Relaxed surfaces of DyFeO3 (Pnma)

Miller indices refer to the conventional cell with roughly a = 5.6 Å, b = 7.6 Å, c = 5.3 Å. A slab's termination, or an adsorbate's site, needn't be the most stable one. Unless it was free, the lattice is the bulk crystal's, which may come from another functional.

A (100) slab with C added as an adsorbate (1 C, 8 Dy, 8 Fe and 24 O atoms, net moment 2 μB), relaxed in RPBE with the first 28 atoms held:
41
Lattice="5.3364 0 0 0 7.7431 0 0 0 26.0884" pbc="T T F"
O 1.774 4.031 6.66
O 1.774 7.584 6.66
O 4.785 5.808 7.205
Dy 2.501 1.936 7.29
Fe 0.126 4.034 7.63
Fe 0.126 7.582 7.63
O 0.369 1.936 7.673
Dy 2.644 5.808 7.762
O 3.728 0.434 8.609
O 3.728 3.438 8.609
O 1.004 4.346 9.34
O 1.004 7.27 9.34
Dy 5.152 1.936 9.932
O 3.296 5.808 10.073
Fe 2.681 3.919 10.316
Fe 2.681 7.696 10.316
O 2.036 1.936 10.484
Dy 0.086 5.808 10.889
O 4.264 0.456 11.471
O 4.264 3.416 11.471
O 1.596 4.327 12.117
O 1.596 7.288 12.117
Dy 2.754 1.936 12.7
O 4.704 5.808 13.105
Fe 0.013 0.048 13.272
Fe 0.013 3.824 13.272
O 0.628 1.936 13.516
Dy 2.484 5.808 13.657
O 3.737 0.486 14.184
O 3.673 3.384 14.259
O 1.207 4.453 15.073
O 1.131 7.184 15.052
Dy 5.023 1.744 15.752
Fe 2.627 3.539 15.956
O 1.866 1.907 16.456
Dy 5.317 5.85 16.486
Fe 2.32 0.027 16.613
O 4.225 3.85 16.828
O 4.236 7.695 16.815
C 1.762 6.91 18.07
O 1.499 6.414 19.119

A (100) slab with C added as an adsorbate (1 C, 8 Dy, 8 Fe and 24 O atoms, net moment 4 μB), relaxed in RPBE with the first 28 atoms held:
41
Lattice="5.3364 0 0 0 7.7431 0 0 0 26.0884" pbc="T T F"
O 1.774 4.031 6.66
O 1.774 7.584 6.66
O 4.785 5.808 7.205
Dy 2.501 1.936 7.29
Fe 0.126 4.034 7.63
Fe 0.126 7.582 7.63
O 0.369 1.936 7.673
Dy 2.644 5.808 7.762
O 3.728 0.434 8.609
O 3.728 3.438 8.609
O 1.004 4.346 9.34
O 1.004 7.27 9.34
Dy 5.152 1.936 9.932
O 3.296 5.808 10.073
Fe 2.681 3.919 10.316
Fe 2.681 7.696 10.316
O 2.036 1.936 10.484
Dy 0.086 5.808 10.889
O 4.264 0.456 11.471
O 4.264 3.416 11.471
O 1.596 4.327 12.117
O 1.596 7.288 12.117
Dy 2.754 1.936 12.7
O 4.704 5.808 13.105
Fe 0.013 0.048 13.272
Fe 0.013 3.824 13.272
O 0.628 1.936 13.516
Dy 2.484 5.808 13.657
O 3.743 0.496 14.188
O 3.653 3.412 14.247
O 1.025 7.259 15.044
O 1.04 4.272 15.066
Dy 5.112 1.804 15.735
Fe 2.671 3.612 15.944
O 3.051 5.838 15.861
O 2.019 1.822 16.251
Dy 5.139 5.817 16.37
Fe 2.475 7.667 16.401
O 4.229 0.139 16.945
O 4.247 3.63 16.89
C 1.7 7.22 17.696

A (100) slab with C added as an adsorbate (1 C, 8 Dy, 8 Fe and 24 O atoms, net moment 2 μB), relaxed in RPBE with the first 28 atoms held:
41
Lattice="5.3364 0 0 0 7.7431 0 0 0 26.0884" pbc="T T F"
O 1.774 4.031 6.66
O 1.774 7.584 6.66
O 4.785 5.808 7.205
Dy 2.501 1.936 7.29
Fe 0.126 4.034 7.63
Fe 0.126 7.582 7.63
O 0.369 1.936 7.673
Dy 2.644 5.808 7.762
O 3.728 0.434 8.609
O 3.728 3.438 8.609
O 1.004 4.346 9.34
O 1.004 7.27 9.34
Dy 5.152 1.936 9.932
O 3.296 5.808 10.073
Fe 2.681 3.919 10.316
Fe 2.681 7.696 10.316
O 2.036 1.936 10.484
Dy 0.086 5.808 10.889
O 4.264 0.456 11.471
O 4.264 3.416 11.471
O 1.596 4.327 12.117
O 1.596 7.288 12.117
Dy 2.754 1.936 12.7
O 4.704 5.808 13.105
Fe 0.013 0.048 13.272
Fe 0.013 3.824 13.272
O 0.628 1.936 13.516
Dy 2.484 5.808 13.657
O 3.672 0.473 14.244
O 3.681 3.358 14.315
O 1.05 7.343 14.959
O 0.944 4.281 15.114
Dy 5.277 1.939 15.681
O 3.064 5.817 15.88
Fe 2.762 0.221 15.975
Fe 2.784 3.723 16.082
Dy 5.181 6.005 16.265
O 2.008 1.905 16.378
O 4.431 0.265 16.924
C 3.993 3.779 17.393
O 4.743 4.348 18.162

A (100) slab (8 Dy, 8 Fe and 24 O atoms), relaxed in RPBE with the first 28 atoms held:
40
Lattice="5.3364 0 0 0 7.7431 0 0 0 26.0884" pbc="T T F"
O 1.774 4.031 6.66
O 1.774 7.584 6.66
O 4.785 5.808 7.205
Dy 2.501 1.936 7.29
Fe 0.126 4.034 7.63
Fe 0.126 7.582 7.63
O 0.369 1.936 7.673
Dy 2.644 5.808 7.762
O 3.728 0.434 8.609
O 3.728 3.438 8.609
O 1.004 4.346 9.34
O 1.004 7.27 9.34
Dy 5.152 1.936 9.932
O 3.296 5.808 10.073
Fe 2.681 3.919 10.316
Fe 2.681 7.696 10.316
O 2.036 1.936 10.484
Dy 0.086 5.808 10.889
O 4.264 0.456 11.471
O 4.264 3.416 11.471
O 1.596 4.327 12.117
O 1.596 7.288 12.117
Dy 2.754 1.936 12.7
O 4.704 5.808 13.105
Fe 0.013 0.048 13.272
Fe 0.013 3.824 13.272
O 0.628 1.936 13.516
Dy 2.484 5.808 13.657
O 3.673 0.473 14.247
O 3.673 3.399 14.248
O 1.062 4.307 14.98
O 1.061 7.31 14.978
Dy 5.313 1.938 15.83
O 3.037 5.81 15.916
Fe 2.795 0.164 15.958
Fe 2.793 3.709 15.959
Dy 5.168 5.809 16.294
O 2.117 1.935 16.385
O 4.442 0.162 16.927
O 4.439 3.713 16.926

A (121) slab (16 Dy, 16 Fe and 48 O atoms), relaxed in r2SCAN+U:
80
Lattice="7.6899 0 0 -0.4601 10.8145 0 0 0 25.76" pbc="T T F"
O 7.035 9.14 7.764
O 3.768 1.822 7.906
O -0.129 3.484 7.949
O 3.942 7.168 8.005
O 2.011 5.132 8.252
Dy 1.962 2.875 8.651
Dy 5.655 2.806 8.754
Fe 0.172 5.173 8.828
Fe -0.278 10.568 8.795
Fe 4.031 0.2 8.868
Fe 3.77 5.527 8.938
O 1.788 10.233 8.896
O 6.02 0.586 8.959
Dy 5.815 7.87 8.964
Dy 2.16 8.044 9.033
O 5.794 5.288 9.197
O 0.226 7.015 9.608
O 0.817 1.473 9.939
O 3.619 3.751 9.915
O 4.177 9.194 9.869
O 0.567 4.3 10.532
O 3.187 6.539 10.475
O 7.164 9.663 10.517
O 3.827 0.944 10.657
O 6.008 2.674 10.944
Dy 1.9 0.041 11.342
Dy 5.906 0.158 11.267
O 5.769 7.363 11.388
Fe 0.264 2.605 11.535
Dy 6.248 5.159 11.54
Fe -0.04 7.982 11.475
Fe 3.904 8.063 11.528
O 1.886 8.629 11.478
Fe 4.094 2.682 11.575
Dy 2.249 5.09 11.856
O 2.176 2.697 12.172
O 7.622 0.932 12.541
O 4.36 4.446 12.51
O 0.501 6.355 12.521
O 4.428 9.572 12.693
O 7.336 3.801 13.067
O 4.603 1.627 13.219
O 3.574 7.018 13.239
O -0.285 8.928 13.25
O 1.899 10.677 13.588
Dy 1.826 8.284 13.904
Fe 0.171 5.31 14.232
Dy 5.517 8.214 14.22
Fe -0.019 10.692 14.185
Fe 3.811 10.769 14.225
O 2.189 4.744 14.282
Fe 4.115 5.391 14.285
Dy 2.635 2.518 14.418
O 5.996 6.01 14.372
Dy 6.319 2.401 14.493
O 5.757 10.7 14.816
O 0.708 1.615 15.103
O 4.601 3.71 15.243
O 3.508 9.074 15.228
O 0.888 6.835 15.285
O 3.719 1.086 15.821
O 0.456 9.622 15.845
O -0.102 4.18 15.891
O 3.849 6.358 16.152
O 5.971 8.085 16.563
Dy 1.915 5.329 16.727
O 6.205 1.973 16.801
Dy 5.95 5.503 16.796
Fe 0.305 7.846 16.822
Fe 0.504 2.359 16.892
O 2.287 3.14 16.864
Fe 3.903 8.201 16.932
Fe 4.353 2.806 16.965
Dy 6.11 10.567 17.006
Dy 2.113 10.498 17.109
O 2.064 8.241 17.508
O 0.133 6.205 17.755
O 4.204 9.89 17.811
O 0.767 0.737 17.854
O 4.73 4.233 17.996

A (100) slab (8 Dy, 8 Fe and 24 O atoms), relaxed in r2SCAN+U:
40
Lattice="5.2724 0 0 0 7.6177 0 0 0 25.9274" pbc="T T F"
O 1.776 3.959 7.921
O 1.776 7.468 7.921
Dy 2.486 1.905 8.545
O 4.71 5.714 8.457
Fe 0.113 3.945 8.845
Fe 0.113 7.482 8.845
O 0.34 1.905 8.88
Dy 2.601 5.714 9.014
O 3.684 0.431 9.86
O 3.684 3.378 9.86
O 0.979 4.256 10.539
O 0.979 7.171 10.539
Dy 5.1 1.905 11.143
O 3.241 5.714 11.289
Fe 2.643 3.845 11.534
Fe 2.643 7.582 11.534
O 2.032 1.905 11.677
Dy 0.079 5.714 12.033
O 4.234 0.44 12.665
O 4.234 3.37 12.665
O 1.598 4.249 13.262
O 1.598 7.178 13.262
Dy 2.716 1.905 13.894
O 4.668 5.713 14.251
Fe 0.006 0.036 14.393
Fe 0.006 3.773 14.393
O 0.605 1.905 14.638
Dy 2.464 5.714 14.785
O 3.615 0.447 15.388
O 3.615 3.362 15.388
O 1.048 4.24 16.067
O 1.048 7.187 16.067
Dy 5.237 1.905 16.913
O 2.977 5.714 17.047
Fe 2.749 0.136 17.082
Fe 2.749 3.673 17.082
Dy 5.123 5.714 17.383
O 2.074 1.905 17.471
O 4.413 0.151 18.007
O 4.413 3.659 18.007

A (001) slab (8 Dy, 8 Fe and 24 O atoms), relaxed in r2SCAN+U:
40
Lattice="5.5979 0 0 0 7.6177 0 0 0 27.3266" pbc="T T F"
O 4.637 0.082 8.862
O 4.637 3.727 8.862
O 2.372 5.713 9.029
Dy 0.147 5.713 9.337
Dy 0.095 1.905 9.653
Fe 2.925 3.889 9.683
Fe 2.926 7.537 9.683
O 2.371 1.904 9.818
O 0.979 4.208 10.766
O 0.979 7.218 10.766
O 3.61 4.144 11.431
O 3.609 7.283 11.431
O 5.133 1.904 11.701
Dy 2.192 5.713 12.232
Fe 5.376 3.832 12.333
Fe 5.376 7.595 12.333
Dy 2.939 1.904 12.417
O 0.009 5.713 12.947
O 1.436 0.495 13.396
O 1.436 3.314 13.396
O 4.235 0.495 13.931
O 4.235 3.314 13.931
O 2.808 5.713 14.38
Dy 0.14 1.904 14.91
Fe 2.577 3.832 14.994
Fe 2.577 7.595 14.994
Dy 4.991 5.713 15.095
O 2.334 1.904 15.626
O 0.811 4.144 15.895
O 0.811 7.283 15.896
O 3.778 4.209 16.561
O 3.778 7.218 16.561
O 5.17 1.904 17.509
Fe 0.127 3.889 17.643
Fe 0.126 7.537 17.643
Dy 2.894 1.904 17.674
Dy 2.946 5.713 17.99
O 5.171 5.713 18.298
O 1.838 0.082 18.464
O 1.838 3.727 18.464

A (120) slab (16 Dy, 16 Fe and 48 O atoms), relaxed in r2SCAN+U:
80
Lattice="5.2724 0 0 0 13.5417 0 0 0 27.5455" pbc="T T F"
O 3.481 12.236 7.761
O 1.489 5.791 7.991
O 4.615 3.49 8.217
Dy 2.713 10.279 8.183
O 3.992 8.373 8.284
Fe 2.711 0.221 8.45
O 0.611 10.54 8.446
Fe 2.721 7.041 8.533
Dy 2.567 3.875 8.576
O 1.731 1.8 8.759
O 4.229 0.782 9.41
Fe 5.26 2.446 9.598
O 1.542 8.095 9.596
Fe 5.205 9.228 9.729
Dy 5.105 12.25 9.67
O 3.379 5.72 9.756
Dy 0.25 6.089 9.948
O 1.961 12.847 9.998
O 3.609 10.449 10.133
O 1.092 4.117 10.429
O 3.666 3.155 10.822
O 4.616 7.952 11.176
O 0.982 10.406 11.189
Dy 2.739 1.137 11.268
Fe 2.685 4.784 11.446
O 0.597 1.585 11.504
Fe 2.58 11.594 11.497
Dy 2.493 8.529 11.68
O 4.243 12.676 11.714
O 1.598 6.457 11.958
O 4.247 5.445 12.436
Dy 5.192 3.378 12.692
O 1.63 12.745 12.77
Fe 5.219 7.106 12.914
O 3.197 10.301 12.894
Fe 0.02 0.342 12.965
O 2.047 3.902 13.104
Dy 0.062 10.82 13.212
O 3.69 1.506 13.259
O 0.962 8.758 13.608
O 3.599 7.783 13.937
O 1.054 1.494 14.285
Dy 2.698 5.721 14.333
O 4.684 12.639 14.441
Fe 2.657 2.657 14.58
Fe 2.583 9.435 14.631
O 0.56 6.24 14.65
O 4.266 3.796 14.775
Dy 2.555 13.163 14.853
O 1.611 11.096 15.109
O 4.234 10.084 15.587
O 1.606 3.865 15.831
Dy 5.129 8.012 15.866
O 3.233 1.414 16.041
Fe 5.216 4.947 16.048
Fe 0.049 11.757 16.099
Dy 0.102 1.862 16.277
O 3.618 6.135 16.356
O 1.98 8.589 16.369
O 1.03 13.386 16.723
O 3.729 12.424 17.116
O 0.973 6.092 17.412
O 4.598 3.694 17.547
Dy 2.886 10.452 17.598
Fe 2.569 7.313 17.816
O 0.743 10.821 17.789
Fe 2.623 0.554 17.947
Dy 2.469 4.292 17.875
O 4.178 8.446 17.949
O 1.593 2.218 18.135
O 4.367 1.2 18.786
Fe 0.085 9.501 19.012
Dy 5.203 12.666 18.969
Fe 0.075 2.778 19.095
O 3.247 6.001 19.099
O 1.356 8.168 19.261
O 1.979 13.051 19.327
Dy 0.077 6.262 19.362
O 4.126 10.75 19.555
O 0.845 4.305 19.783

A (112) slab (20 Dy, 20 Fe and 60 O atoms), relaxed in r2SCAN+U with the first 35 atoms held:
100
Lattice="9.4534 0 0 -2.8236 10.4495 0 0 0 26.2723" pbc="T T F"
O 6.79 2.325 11.157
Dy 4.619 9.249 11.221
Fe 3.069 3.373 11.722
O 1.006 6.673 11.669
Fe 1.657 8.598 11.722
O 5.133 0.073 11.774
Dy -1.304 7.947 12.222
O -0.652 4.421 12.287
Dy -0.353 2.181 12.538
O 3.361 5.179 12.543
O -1.703 10.374 12.56
O 3.326 8.083 12.715
O 7.807 0.308 12.821
Fe 6.139 1.426 12.86
O 4.47 2.544 12.898
Fe 4.727 6.651 12.86
O 6.127 5.218 13.005
Dy 3.177 0.671 13.181
O 1.703 2.927 13.16
O 6.093 8.122 13.177
O 0.652 8.88 13.433
Dy 1.304 5.354 13.498
O 7.144 2.779 13.945
Fe 7.796 4.703 13.998
Fe 6.384 9.928 13.998
O -1.006 6.628 14.05
Dy 4.834 4.053 14.498
O 5.487 0.527 14.563
O 0.046 1.285 14.819
O 4.435 6.479 14.836
Dy 2.962 8.736 14.814
O 0.011 4.188 14.991
Fe 1.412 2.756 15.136
O 1.668 6.863 15.097
Fe 0 7.981 15.136
O -0.371 1.77 7.85
O -1.765 7.798 7.933
Dy -1.277 5.653 8.029
O 3.427 5.179 8.15
O 4.947 8.274 8.118
O 1.781 10.003 8.113
O 3.589 2.564 8.229
Dy 6.388 10.044 8.192
Fe 4.683 4.011 8.43
Fe 3.363 9.158 8.467
O 6.117 2.777 8.571
O 1.786 0.156 8.709
O 6.078 5.408 8.657
Dy 0.185 8.611 8.734
Dy 1.489 2.51 8.942
O 0.596 6.348 8.856
O 7.126 0.172 9.319
Fe 7.83 2.16 9.308
Fe 6.164 7.287 9.326
O -0.968 4.033 9.475
Dy 4.845 1.292 9.675
O 2.69 8.279 10.017
Dy 2.958 5.988 10.136
O 6.64 9.082 10.256
O 4.403 3.993 10.388
O 0.033 1.523 10.45
O 1.65 4.169 10.508
O -1.677 6.456 10.473
Fe 0.045 5.325 10.612
Fe 1.411 0.132 10.658
O 4.978 6.89 10.841
O -0.008 9.132 10.798
O 2.806 1.578 10.859
Dy 6.511 4.524 10.895
O -1.633 9.107 15.199
O 2.786 1.36 15.361
Dy 6.488 7.253 15.364
O 5.066 9.429 15.384
O 2.786 4.232 15.489
Dy 7.38 1.485 15.736
O 6.774 5.024 15.676
O 0.993 9.317 16.253
O 5.197 2.733 16.367
Fe 4.593 0.779 16.452
Fe 3.216 6.061 16.454
O -0.593 7.007 16.755
Dy -1.075 10.379 17.041
Dy -0.192 4.81 17.08
O 3.355 7.92 17.062
O 6.275 0.178 17.202
O 1.051 2.771 17.278
Fe 4.826 9.266 17.31
O 7.712 3.029 17.425
Fe 6.273 4.37 17.41
Dy 3.223 3.229 17.489
O 6.118 7.837 17.462
O 4.515 5.041 17.559
O 1.718 5.7 17.781
O 9.076 0.081 17.861
O 3.415 1.117 17.942
Dy 1.259 7.871 17.884
Fe -0.434 1.897 18.141
Fe -1.792 7.323 18.304
O 7.518 5.459 18.465
O -0.625 8.735 18.691

A (031) slab (20 Dy, 20 Fe and 60 O atoms), relaxed in r2SCAN+U:
100
Lattice="5.5979 0 0 0 17.5561 0 0 0 26.7787" pbc="T T F"
Fe 2.671 16.551 7.791
O 3.373 0.684 8.145
O 0.357 1.986 8.535
O 2.553 10.68 8.465
O 1.005 16.045 8.482
Dy 2.426 2.541 8.603
O 1.775 7.172 8.61
Dy 0.451 11.182 8.595
O 3.981 15.53 8.717
O 1.26 4.597 8.82
O 4.216 6.768 8.805
Fe 2.787 5.741 8.949
O 1.607 13.341 8.892
Fe 5.558 14.415 8.949
O 3.795 4.15 9.193
O 5.356 9.281 9.22
O 4.613 12.759 9.197
Dy 5.209 0.067 9.331
Dy 3.167 8.785 9.417
Fe 5.531 3.484 9.705
Fe 2.873 12.137 9.759
Dy 0.311 6.691 10.246
Dy 2.428 15.305 10.422
O 1.844 2.484 10.789
O 1.059 11.303 10.766
O 4.461 1.983 10.88
O 2.468 5.946 10.889
O 0.23 14.742 10.853
O 3.864 10.801 11.02
O 1.182 17.37 11.061
O 1.68 8.578 11.156
Fe 5.522 9.617 11.166
O 3.948 16.843 11.203
Fe 2.863 0.849 11.365
O 5.407 4.624 11.361
O 3.029 13.455 11.396
O 4.465 7.988 11.454
Dy 3.209 4.079 11.734
Dy 5.183 12.745 11.699
Fe 0.017 16.135 12.22
Fe 2.743 7.33 12.257
Dy 0.384 1.968 12.555
Dy 2.378 10.644 12.706
O 0.2 9.985 13.089
O 2.514 1.093 13.208
O 1.105 6.592 13.2
O 1.682 15.441 13.153
O 1.67 3.74 13.402
Fe 0.005 4.98 13.382
O 3.886 6.021 13.367
O 1.087 12.674 13.411
Fe 2.804 13.714 13.396
O 4.469 14.954 13.377
O 5.313 0.045 13.571
O 4.481 3.253 13.626
O 3.904 12.102 13.578
O 2.999 8.709 13.689
Dy 5.177 8.051 14.073
Dy 3.183 16.726 14.224
Fe 5.542 11.364 14.522
Fe 2.816 2.559 14.559
Dy 0.411 14.615 15.045
Dy 2.384 5.949 15.079
O 1.666 10.706 15.325
Fe 0.064 0.29 15.414
O 0.23 5.239 15.383
O 2.608 14.07 15.417
O 1.149 1.851 15.576
Fe 2.723 9.077 15.613
O 4.479 10.116 15.622
O 3.981 1.324 15.718
O 1.066 7.893 15.759
O 3.029 3.952 15.925
O 5.267 12.748 15.89
O 1.662 16.712 15.898
O 3.858 7.392 16.013
O 4.643 16.21 15.99
Dy 5.227 3.39 16.356
Dy 3.11 12.003 16.533
Fe 0.074 6.557 17.02
Fe 2.732 15.21 17.074
Dy 2.41 1.071 17.448
Dy 0.368 9.909 17.362
O 1.814 5.935 17.582
O 2.557 9.413 17.559
O 0.996 14.544 17.586
Fe 2.759 4.279 17.83
Fe 5.586 12.953 17.83
O 4.406 5.353 17.887
O 1.417 11.926 17.973
O 4.059 14.097 17.958
O 1.182 3.164 18.062
Dy 3.25 7.512 18.184
O 4.574 11.523 18.169
Dy 5.225 16.153 18.176
O 3.156 16.708 18.243
O 3.804 2.649 18.297
O 5.352 8.014 18.314
O 0.574 0.454 18.633
Fe 5.47 2.143 18.987

A (201) slab (20 Dy, 20 Fe and 60 O atoms, net moment 2 μB), relaxed in r2SCAN+U with the first 35 atoms held:
100
Lattice="7.6177 0 0 0 11.9386 0 0 0 27.4864" pbc="T T F"
O 4.252 0.088 11.667
O 7.174 0.088 11.667
O 5.713 2.454 11.938
O 4.252 6.59 11.949
O 7.174 6.59 11.949
Dy 1.904 7.91 11.851
Dy 5.713 4.634 12.4
O 5.713 9.696 12.614
Fe 0 10.33 12.695
Fe 3.809 10.33 12.695
O 1.904 10.963 12.775
Dy 1.904 4.087 12.99
O 0.443 2.131 13.44
O 3.366 2.131 13.44
Dy 5.713 0.811 13.539
O 1.904 6.267 13.451
O 0.443 8.633 13.723
O 3.366 8.633 13.723
Fe 0 6.689 13.931
Fe 3.809 6.689 13.931
O 4.252 4.745 14.139
O 7.174 4.745 14.139
Dy 1.904 0.629 14.323
O 5.713 7.11 14.411
O 4.252 11.247 14.422
O 7.174 11.247 14.422
Dy 5.713 9.291 14.872
O 5.713 2.415 15.087
Fe 0 3.048 15.167
Fe 3.809 3.048 15.167
O 1.904 3.682 15.247
Dy 1.904 8.744 15.462
O 0.443 6.788 15.912
O 3.366 6.788 15.912
O 1.904 10.924 15.923
O 5.664 1.183 7.533
O 1.986 1.628 7.711
Fe 0.134 0.963 7.775
Fe 3.761 0.995 7.953
Dy 1.89 6.638 8.315
O 1.926 8.879 8.353
O 0.341 4.681 8.502
O 3.298 4.804 8.491
Dy 5.868 3.409 8.672
O 0.233 11.236 8.906
O 3.6 11.304 8.879
Fe 0.104 9.281 9.047
Fe 3.72 9.278 9.056
O 4.04 7.394 9.244
O 7.392 7.378 9.207
Dy 1.904 3.264 9.338
O 5.704 9.651 9.351
O 7.233 2.006 9.52
O 4.195 2.082 9.486
Dy 5.784 11.856 9.864
O 5.7 5.016 10.149
Fe 3.832 5.633 10.199
Fe 7.575 5.649 10.218
O 1.886 6.223 10.4
Dy 1.889 11.396 10.505
O 1.913 1.609 10.967
Dy 5.711 8.066 10.999
O 0.462 9.42 10.969
O 3.324 9.447 10.958
O 0.419 3.983 11.295
O 3.372 3.978 11.286
Fe 0.011 2.042 11.482
Fe 3.808 2.036 11.479
Dy 5.724 5.481 15.952
O 0.48 1.363 16.203
O 3.306 1.369 16.201
Fe 0.02 11.382 16.445
Fe 3.782 11.407 16.459
O 4.256 9.417 16.618
O 7.158 9.408 16.611
O 4.27 4.014 16.841
Dy 1.903 5.277 16.805
O 7.197 4.029 16.856
O 5.707 11.801 16.967
Dy 5.756 2.024 17.428
O 5.705 7.146 17.46
Fe 3.789 7.7 17.626
Fe 0.029 7.674 17.666
O 1.905 8.296 17.684
Dy 1.873 1.472 18.073
Dy 5.728 10.033 18.388
O 0.473 11.375 18.398
O 3.298 11.426 18.419
O 1.999 3.775 18.492
O 3.558 5.947 18.673
O 0.18 6.001 18.721
Fe 3.87 4.099 18.763
Fe 7.503 4.096 18.797
O 7.438 2.242 18.876
O 4.042 2.334 18.905
Dy 1.893 9.934 19.044
O 4.253 8.606 19.334
O 7.178 8.639 19.346
O 5.605 4.511 19.423
Dy 5.693 6.74 19.557
